Relaxed structures: amorphous La0.9Al0.1O1.5 on 4H-SiC

The learned potential PET-MAD made the insulator by melting and quenching. DFT then relaxed each cell, the stacks only partly.

A periodic stack with two interfaces, and hydrogen caps where the channel is cut (Al3C120H24La31O63Si120), relaxed in r2SCAN:
361
Lattice="9.2284 5.328 0 -9.2284 5.328 0 0 0 46.2207" pbc="T T T"
Si 9.217 5.322 0.032
C 6.133 7.079 0.537
Si -1.547 7.965 0.549
C 0.005 1.776 0.593
C 3.075 1.785 0.586
C -4.609 4.444 0.552
C -1.519 4.427 0.625
C 1.532 4.426 0.593
C 4.59 4.411 0.613
C -7.701 4.455 0.65
C -3.093 7.075 0.643
C 3.038 7.12 0.555
C 0.001 7.091 0.708
C -1.552 9.758 0.692
Si 0.011 1.782 2.486
Si 3.07 1.785 2.478
Si -7.683 4.446 2.514
Si -4.612 4.433 2.469
Si -1.533 4.428 2.501
Si 1.536 4.426 2.484
Si 4.6 4.435 2.496
Si 3.074 7.112 2.473
Si 6.141 7.101 2.467
Si 7.689 4.451 2.588
Si -3.094 7.091 2.57
Si 0.014 7.094 2.592
C -1.538 0.888 3.142
C 1.538 0.888 3.142
C -6.152 3.552 3.142
C -3.076 3.552 3.142
C 0 3.552 3.142
C 3.076 3.552 3.142
C 6.152 3.552 3.142
C -4.614 6.216 3.142
C -1.538 6.216 3.142
C 1.538 6.216 3.142
C 4.614 6.216 3.142
C 0 8.88 3.142
Si -1.538 0.888 5.036
Si 1.538 0.888 5.036
Si -6.152 3.552 5.036
Si -3.076 3.552 5.036
Si 0 3.552 5.036
Si 3.076 3.552 5.036
Si 6.152 3.552 5.036
Si -4.614 6.216 5.036
Si -1.538 6.216 5.036
Si 1.538 6.216 5.036
Si 4.614 6.216 5.036
Si 0 8.88 5.036
C -3.076 1.776 5.666
C 0 1.776 5.666
C 3.076 1.776 5.666
C -7.69 4.44 5.666
C -4.614 4.44 5.666
C -1.538 4.44 5.666
C 1.538 4.44 5.666
C 4.614 4.44 5.666
C 7.69 4.44 5.666
C -3.076 7.104 5.666
C 0 7.104 5.666
C 3.076 7.104 5.666
Si -3.076 1.776 7.554
Si 0 1.776 7.554
Si 3.076 1.776 7.554
Si -7.69 4.44 7.554
Si -4.614 4.44 7.554
Si -1.538 4.44 7.554
Si 1.538 4.44 7.554
Si 4.614 4.44 7.554
Si 7.69 4.44 7.554
Si -3.076 7.104 7.554
Si 0 7.104 7.554
Si 3.076 7.104 7.554
C 0 0 8.178
C -4.614 2.664 8.178
C -1.538 2.664 8.178
C 1.538 2.664 8.178
C 4.614 2.664 8.178
C -6.152 5.328 8.178
C -3.076 5.328 8.178
C 0 5.328 8.178
C 3.076 5.328 8.178
C 6.152 5.328 8.178
C -1.538 7.992 8.178
C 1.538 7.992 8.178
Si 0 0 10.071
Si -4.614 2.664 10.071
Si -1.538 2.664 10.071
Si 1.538 2.664 10.071
Si 4.614 2.664 10.071
Si -6.152 5.328 10.071
Si -3.076 5.328 10.071
Si 0 5.328 10.071
Si 3.076 5.328 10.071
Si 6.152 5.328 10.071
Si -1.538 7.992 10.071
Si 1.538 7.992 10.071
C -3.076 1.776 10.702
C 0 1.776 10.702
C 3.076 1.776 10.702
C -7.69 4.44 10.702
C -4.614 4.44 10.702
C -1.538 4.44 10.702
C 1.538 4.44 10.702
C 4.614 4.44 10.702
C 7.69 4.44 10.702
C -3.076 7.104 10.702
C 0 7.104 10.702
C 3.076 7.104 10.702
H -3.076 1.776 11.772
H 0 1.776 11.772
H 3.076 1.776 11.772
H -7.69 4.44 11.772
H -4.614 4.44 11.772
H -1.538 4.44 11.772
H 1.538 4.44 11.772
H 4.614 4.44 11.772
H 7.69 4.44 11.772
H -3.076 7.104 11.772
H 0 7.104 11.772
H 3.076 7.104 11.772
H -3.076 1.776 15.632
H 0 1.776 15.632
H 3.076 1.776 15.632
H -7.69 4.44 15.632
H -4.614 4.44 15.632
H -1.538 4.44 15.632
H 1.538 4.44 15.632
H 4.614 4.44 15.632
H 7.69 4.44 15.632
H -3.076 7.104 15.632
H 0 7.104 15.632
H 3.076 7.104 15.632
C -3.076 1.776 16.702
C 0 1.776 16.702
C 3.076 1.776 16.702
C -7.69 4.44 16.702
C -4.614 4.44 16.702
C -1.538 4.44 16.702
C 1.538 4.44 16.702
C 4.614 4.44 16.702
C 7.69 4.44 16.702
C -3.076 7.104 16.702
C 0 7.104 16.702
C 3.076 7.104 16.702
Si 0 0 17.333
Si -4.614 2.664 17.333
Si -1.538 2.664 17.333
Si 1.538 2.664 17.333
Si 4.614 2.664 17.333
Si -6.152 5.328 17.333
Si -3.076 5.328 17.333
Si 0 5.328 17.333
Si 3.076 5.328 17.333
Si 6.152 5.328 17.333
Si -1.538 7.992 17.333
Si 1.538 7.992 17.333
C 0 0 19.227
C -4.614 2.664 19.227
C -1.538 2.664 19.227
C 1.538 2.664 19.227
C 4.614 2.664 19.227
C -6.152 5.328 19.227
C -3.076 5.328 19.227
C 0 5.328 19.227
C 3.076 5.328 19.227
C 6.152 5.328 19.227
C -1.538 7.992 19.227
C 1.538 7.992 19.227
Si -3.076 1.776 19.85
Si 0 1.776 19.85
Si 3.076 1.776 19.85
Si -7.69 4.44 19.85
Si -4.614 4.44 19.85
Si -1.538 4.44 19.85
Si 1.538 4.44 19.85
Si 4.614 4.44 19.85
Si 7.69 4.44 19.85
Si -3.076 7.104 19.85
Si 0 7.104 19.85
Si 3.076 7.104 19.85
C -3.076 1.776 21.738
C 0 1.776 21.738
C 3.076 1.776 21.738
C -7.69 4.44 21.738
C -4.614 4.44 21.738
C -1.538 4.44 21.738
C 1.538 4.44 21.738
C 4.614 4.44 21.738
C 7.69 4.44 21.738
C -3.076 7.104 21.738
C 0 7.104 21.738
C 3.076 7.104 21.738
Si -1.538 0.888 22.369
Si 1.538 0.888 22.369
Si -6.152 3.552 22.369
Si -3.076 3.552 22.369
Si 0 3.552 22.369
Si 3.076 3.552 22.369
Si 6.152 3.552 22.369
Si -4.614 6.216 22.369
Si -1.538 6.216 22.369
Si 1.538 6.216 22.369
Si 4.614 6.216 22.369
Si 0 8.88 22.369
C -1.538 0.888 24.262
C 1.538 0.888 24.262
C -6.152 3.552 24.262
C -3.076 3.552 24.262
C 0 3.552 24.262
C 3.076 3.552 24.262
C 6.152 3.552 24.262
C -4.614 6.216 24.262
C -1.538 6.216 24.262
C 1.538 6.216 24.262
C 4.614 6.216 24.262
C 0 8.88 24.262
Si 0.007 1.776 24.911
Si 3.077 1.78 24.891
Si -4.609 4.438 24.865
Si -1.527 4.434 24.881
Si 1.543 4.437 24.908
Si 4.612 4.442 24.911
Si -7.684 4.455 24.898
Si -3.075 7.099 24.889
Si 0.005 7.101 24.897
Si 3.07 7.102 24.888
Si 6.146 7.097 24.89
Si -1.539 9.765 24.913
C -4.581 4.433 26.72
C 0.014 1.777 26.821
C 3.096 1.794 26.77
C -1.495 4.415 26.756
C 1.558 4.435 26.804
C 4.61 4.446 26.824
C -7.659 4.5 26.793
C -3.065 7.077 26.772
C 0.023 7.107 26.791
C 3.054 7.116 26.768
C 6.127 7.086 26.781
C -1.537 9.751 26.829
Si -1.56 2.634 27.368
Si -3.03 5.275 27.356
Si 0.025 5.321 27.41
Si 6.145 5.315 27.448
Si -6.053 5.361 27.38
Si 3.065 5.36 27.448
Si -1.531 7.941 27.41
Si -4.591 7.978 27.398
Si 4.576 8.013 27.353
Si 1.546 8.064 27.381
Si 0 0.005 27.456
Si 1.578 2.662 27.465
O -1.689 2.534 29.013
O -2.918 5.134 28.97
O -5.774 5.455 28.998
O -4.528 7.952 29.043
O 4.445 8.059 28.986
O 1.523 8.28 29.012
O 1.64 2.67 29.119
O 0.068 5.305 29.066
O 6.126 5.324 29.127
O 9.176 5.306 29.109
O 3.019 5.451 29.106
O -1.538 7.812 29.054
La -0.195 3.478 30.439
La 5.721 7.236 30.408
La -7.364 5.114 30.515
La -3.847 6.234 30.525
La 1.319 6.746 30.557
La -1.573 9.339 30.559
La 3.551 3.821 30.672
O -3.462 8.288 31.666
O -6.197 6.891 31.767
O 1.428 4.569 31.883
O 2.455 8.5 32.013
O -1.689 4.253 32.073
O 4.82 5.717 32.066
O -0.368 7.636 32.066
O 0.222 0.268 32.26
La 1.493 2.057 33.502
La -0.441 5.592 33.512
La 3.593 7.141 33.612
La 5.674 3.941 33.744
La 0.635 9.083 33.743
O 1.471 6.866 34.481
O 3.786 2.779 34.735
O -1.536 8.793 34.923
O -5.091 3.59 35.004
O 0.697 3.882 35.04
O -7.499 5.678 34.967
O 4.642 5.48 35.09
La -4.74 5.856 35.199
O -2.054 5.777 35.499
O -1.246 1.434 35.792
La 2.742 4.457 36.204
La -1.259 3.591 36.426
La -1.23 7.65 36.885
La 6.099 6.016 36.987
La 0.5 0.459 37.081
O -5.463 5.688 37.248
La 3.542 8.555 37.205
O 1.031 8.551 37.266
O -3.302 3.018 37.517
O 3.678 6.215 37.525
O 7.714 4.474 37.787
O -0.215 2.433 38.184
O 2.832 3.555 38.447
O -2.67 7.043 39.019
Al 1.072 8.485 39.024
La -5.024 7.021 39.362
O -7.813 4.842 39.531
O 6.008 6.183 39.508
O -0.252 7.62 39.61
O 2.648 7.922 39.655
La -2.817 3.212 39.864
La 3.671 5.566 39.856
O -1.035 4.765 40.034
La 0.927 3.159 40.112
La 7.086 4.145 40.116
O -4.788 4.75 40.199
Al -1.433 6.458 40.203
Al -6.414 4.195 40.479
O 4.902 3.61 40.645
O 2.706 1.81 41.438
O 1.795 4.87 41.599
O -0.447 2.264 41.751
O -1.725 6.861 41.909
O -2.997 3.577 42.146
O 4.362 6.15 42.066
O -6.728 4.028 42.164
O 7.902 4.666 42.204
La 1.046 0.692 42.925
La 3.533 3.642 42.873
La -0.867 4.416 42.931
La 6.444 6.68 43.038
La -4.579 4.997 43.059
La 2.464 7.025 43.064
La -1.456 8.437 43.724
O 1.579 2.638 44.441
O 4.518 8.029 44.441
O -1.508 2.709 44.55
O -4.426 7.854 44.524
O 6.225 4.963 44.605
O 3.082 5.302 44.563
O -6.294 5.375 44.567
O -2.861 5.396 44.557
O 0.047 5.58 44.615
O 1.112 8.098 44.619
O -0.216 10.522 44.656
Si 1.543 2.659 46.087
Si -4.612 7.966 46.146
Si 4.58 7.997 46.091
Si -1.529 2.657 46.175
Si -6.183 5.344 46.185
Si -3.022 5.301 46.175
Si 0.012 5.336 46.215
Si 3.058 5.317 46.188
Si 6.119 5.257 46.208
Si 1.465 8.042 46.208

A periodic stack with two interfaces, and hydrogen caps where the channel is cut (Al3C120H24La31O63Si120), relaxed in r2SCAN:
361
Lattice="9.2284 5.328 0 -9.2284 5.328 0 0 0 45.6888" pbc="T T T"
Si -0.003 0.036 0.014
Si 1.521 2.688 0.042
Si 0.001 5.341 0.007
Si 1.549 7.945 0.026
Si -1.501 8.006 0.035
Si -1.541 2.679 0.072
Si 4.616 7.95 0.057
C -4.628 4.425 0.626
C 4.638 4.441 0.597
C -1.539 4.456 0.628
C 1.547 4.457 0.619
C 7.707 4.452 0.643
C -6.149 7.103 0.554
C -3.062 7.092 0.593
C 1.534 9.758 0.588
C -3.055 1.777 0.661
C 0.003 1.792 0.664
C 0.006 7.087 0.656
C 3.08 7.074 0.651
Si -3.071 1.774 2.53
Si 0 1.776 2.534
Si -4.619 4.438 2.508
Si -1.539 4.446 2.518
Si 1.541 4.447 2.511
Si 4.619 4.44 2.495
Si 7.693 4.442 2.518
Si -6.151 7.102 2.488
Si -3.074 7.101 2.497
Si 0.001 7.096 2.527
Si 3.075 7.094 2.519
Si 1.539 9.764 2.497
C -1.538 0.888 3.142
C 1.538 0.888 3.142
C -6.152 3.552 3.142
C -3.076 3.552 3.142
C 0 3.552 3.142
C 3.076 3.552 3.142
C 6.152 3.552 3.142
C -4.614 6.216 3.142
C -1.538 6.216 3.142
C 1.538 6.216 3.142
C 4.614 6.216 3.142
C 0 8.88 3.142
Si -1.538 0.888 5.036
Si 1.538 0.888 5.036
Si -6.152 3.552 5.036
Si -3.076 3.552 5.036
Si 0 3.552 5.036
Si 3.076 3.552 5.036
Si 6.152 3.552 5.036
Si -4.614 6.216 5.036
Si -1.538 6.216 5.036
Si 1.538 6.216 5.036
Si 4.614 6.216 5.036
Si 0 8.88 5.036
C -3.076 1.776 5.666
C 0 1.776 5.666
C 3.076 1.776 5.666
C -7.69 4.44 5.666
C -4.614 4.44 5.666
C -1.538 4.44 5.666
C 1.538 4.44 5.666
C 4.614 4.44 5.666
C 7.69 4.44 5.666
C -3.076 7.104 5.666
C 0 7.104 5.666
C 3.076 7.104 5.666
Si -3.076 1.776 7.554
Si 0 1.776 7.554
Si 3.076 1.776 7.554
Si -7.69 4.44 7.554
Si -4.614 4.44 7.554
Si -1.538 4.44 7.554
Si 1.538 4.44 7.554
Si 4.614 4.44 7.554
Si 7.69 4.44 7.554
Si -3.076 7.104 7.554
Si 0 7.104 7.554
Si 3.076 7.104 7.554
C 0 0 8.178
C -4.614 2.664 8.178
C -1.538 2.664 8.178
C 1.538 2.664 8.178
C 4.614 2.664 8.178
C -6.152 5.328 8.178
C -3.076 5.328 8.178
C 0 5.328 8.178
C 3.076 5.328 8.178
C 6.152 5.328 8.178
C -1.538 7.992 8.178
C 1.538 7.992 8.178
Si 0 0 10.071
Si -4.614 2.664 10.071
Si -1.538 2.664 10.071
Si 1.538 2.664 10.071
Si 4.614 2.664 10.071
Si -6.152 5.328 10.071
Si -3.076 5.328 10.071
Si 0 5.328 10.071
Si 3.076 5.328 10.071
Si 6.152 5.328 10.071
Si -1.538 7.992 10.071
Si 1.538 7.992 10.071
C -3.076 1.776 10.702
C 0 1.776 10.702
C 3.076 1.776 10.702
C -7.69 4.44 10.702
C -4.614 4.44 10.702
C -1.538 4.44 10.702
C 1.538 4.44 10.702
C 4.614 4.44 10.702
C 7.69 4.44 10.702
C -3.076 7.104 10.702
C 0 7.104 10.702
C 3.076 7.104 10.702
H -3.076 1.776 11.772
H 0 1.776 11.772
H 3.076 1.776 11.772
H -7.69 4.44 11.772
H -4.614 4.44 11.772
H -1.538 4.44 11.772
H 1.538 4.44 11.772
H 4.614 4.44 11.772
H 7.69 4.44 11.772
H -3.076 7.104 11.772
H 0 7.104 11.772
H 3.076 7.104 11.772
H -3.076 1.776 15.632
H 0 1.776 15.632
H 3.076 1.776 15.632
H -7.69 4.44 15.632
H -4.614 4.44 15.632
H -1.538 4.44 15.632
H 1.538 4.44 15.632
H 4.614 4.44 15.632
H 7.69 4.44 15.632
H -3.076 7.104 15.632
H 0 7.104 15.632
H 3.076 7.104 15.632
C -3.076 1.776 16.702
C 0 1.776 16.702
C 3.076 1.776 16.702
C -7.69 4.44 16.702
C -4.614 4.44 16.702
C -1.538 4.44 16.702
C 1.538 4.44 16.702
C 4.614 4.44 16.702
C 7.69 4.44 16.702
C -3.076 7.104 16.702
C 0 7.104 16.702
C 3.076 7.104 16.702
Si 0 0 17.333
Si -4.614 2.664 17.333
Si -1.538 2.664 17.333
Si 1.538 2.664 17.333
Si 4.614 2.664 17.333
Si -6.152 5.328 17.333
Si -3.076 5.328 17.333
Si 0 5.328 17.333
Si 3.076 5.328 17.333
Si 6.152 5.328 17.333
Si -1.538 7.992 17.333
Si 1.538 7.992 17.333
C 0 0 19.227
C -4.614 2.664 19.227
C -1.538 2.664 19.227
C 1.538 2.664 19.227
C 4.614 2.664 19.227
C -6.152 5.328 19.227
C -3.076 5.328 19.227
C 0 5.328 19.227
C 3.076 5.328 19.227
C 6.152 5.328 19.227
C -1.538 7.992 19.227
C 1.538 7.992 19.227
Si -3.076 1.776 19.85
Si 0 1.776 19.85
Si 3.076 1.776 19.85
Si -7.69 4.44 19.85
Si -4.614 4.44 19.85
Si -1.538 4.44 19.85
Si 1.538 4.44 19.85
Si 4.614 4.44 19.85
Si 7.69 4.44 19.85
Si -3.076 7.104 19.85
Si 0 7.104 19.85
Si 3.076 7.104 19.85
C -3.076 1.776 21.738
C 0 1.776 21.738
C 3.076 1.776 21.738
C -7.69 4.44 21.738
C -4.614 4.44 21.738
C -1.538 4.44 21.738
C 1.538 4.44 21.738
C 4.614 4.44 21.738
C 7.69 4.44 21.738
C -3.076 7.104 21.738
C 0 7.104 21.738
C 3.076 7.104 21.738
Si -1.538 0.888 22.369
Si 1.538 0.888 22.369
Si -6.152 3.552 22.369
Si -3.076 3.552 22.369
Si 0 3.552 22.369
Si 3.076 3.552 22.369
Si 6.152 3.552 22.369
Si -4.614 6.216 22.369
Si -1.538 6.216 22.369
Si 1.538 6.216 22.369
Si 4.614 6.216 22.369
Si 0 8.88 22.369
C -1.538 0.888 24.262
C 1.538 0.888 24.262
C -6.152 3.552 24.262
C -3.076 3.552 24.262
C 0 3.552 24.262
C 3.076 3.552 24.262
C 6.152 3.552 24.262
C -4.614 6.216 24.262
C -1.538 6.216 24.262
C 1.538 6.216 24.262
C 4.614 6.216 24.262
C 0 8.88 24.262
Si -1.529 4.431 24.829
Si -3.072 7.111 24.831
Si -0.005 1.768 24.883
Si 3.071 1.776 24.878
Si -7.694 4.444 24.913
Si -4.63 4.431 24.857
Si 1.531 4.444 24.905
Si 4.605 4.443 24.925
Si 7.696 4.448 24.921
Si 0.012 7.114 24.9
Si 3.076 7.096 24.927
Si 6.156 7.09 24.919
C -0.01 1.775 26.742
C -1.542 4.428 26.721
C -6.152 7.099 26.737
C -3.071 7.099 26.738
C -4.641 4.422 26.818
C 1.485 4.443 26.792
C 4.59 4.431 26.827
C -7.687 4.451 26.798
C 7.69 4.453 26.831
C 0.011 7.134 26.774
C 3.073 7.097 26.826
C 6.169 7.088 26.817
Si -3.081 5.307 26.964
Si 1.53 2.647 27.338
Si 0.016 0.033 27.446
Si -1.512 2.665 27.412
Si -6.174 5.358 27.439
Si -0.052 5.381 27.405
Si -4.632 7.961 27.39
Si -1.529 7.997 27.395
Si 3.009 5.314 27.478
Si 6.132 5.306 27.499
Si 4.632 7.941 27.463
Si 1.549 8.009 27.479
O 1.551 2.479 28.955
O -1.384 2.82 29.029
O -0.348 5.444 28.99
O -4.515 7.77 28.99
O -1.659 7.941 29.008
O 0.15 0.144 29.093
O -4.511 2.643 29.076
O 2.849 5.224 29.089
O 6.073 5.288 29.138
O -6.179 5.428 29.085
O 1.544 8.09 29.106
Al -7.547 6.265 29.992
La -2.983 6.276 30.28
La 0.328 3.909 30.506
La 4.29 4.173 30.521
La -0.246 8.814 30.597
La -2.741 1.82 30.682
La 3.267 8.7 30.811
O -7.685 4.925 31.246
O 1.704 2.175 31.38
O -3.738 4.215 31.373
O -3.689 7.858 31.644
O 4.921 5.95 31.919
O -1.142 6.357 31.949
O -1.067 2.841 32.054
O 8.08 4.715 32.345
O 2.338 7.385 32.533
La 0.43 0.998 33.014
La -2.468 4.505 33.399
La -2.698 8.611 33.568
La 0.501 6.742 33.699
La 4.172 6.581 34.075
O -3.673 3.016 34.685
O -7.482 5.194 34.712
O 5.478 4.808 34.836
O -3.401 6.414 34.77
O -0.69 4.939 34.888
O -0.735 8.197 35.041
O -0.511 1.808 35.337
O 2.104 5.877 35.27
O 3.085 2.753 35.689
La -5.691 5.953 35.76
La 0.939 3.682 36.216
La -0.029 10.268 36.336
La -1.763 6.497 36.544
La -2.383 2.386 36.563
La 4.68 4.2 36.913
O 4.372 6.601 37.023
La 1.976 6.921 37.336
O 7.104 5.541 37.629
O 0.193 5.592 37.644
O -7.434 5.841 37.691
O -2.657 4.751 37.928
O -3.275 7.727 37.968
O 0.079 8.58 38.026
O -0.505 2.853 38.179
O 2.507 3.826 38.296
O -5.387 3.79 38.717
La 5.008 7.218 39.26
La -4.357 5.972 39.353
La -1.935 9.293 39.367
La 1.129 1.937 39.456
O 4.907 4.794 39.538
La -0.937 4.76 39.612
O 2.695 6.415 39.577
La 1.793 9.28 39.615
Al 3.147 4.693 39.663
O -0.052 0.11 40.495
O -6.41 5.896 40.599
O -2.976 4.883 40.861
O 2.655 4.097 41.232
O -0.334 6.753 41.206
O -4.232 7.483 41.287
O 5.525 6.952 41.494
O -0.17 3.203 41.641
O 2.407 8.406 41.655
O -2.069 9.43 41.71
La -1.605 1.188 42.328
La 1.78 6.206 42.275
La 4.953 4.527 42.377
La -4.683 3.803 42.507
La -2.389 6.747 42.487
La 2.963 1.829 42.556
La 0.238 9.099 42.659
Al -0.056 3.6 43.347
O -3.178 5.197 44.028
O -0.003 5.236 43.995
O 3.121 5.246 43.993
O -6.146 5.275 43.972
O -4.523 7.992 43.995
O -0.028 0.182 44.056
O -1.424 2.775 44.097
O 1.352 2.791 44.065
O 6.278 5.424 44.062
O 1.5 7.798 44.098
O 4.632 7.806 44.145
O -1.356 8.043 44.105
Si -6.153 5.296 45.629
Si 3.103 5.318 45.634
Si -4.578 7.998 45.648
Si -3.101 5.295 45.663
Si 6.187 5.346 45.684
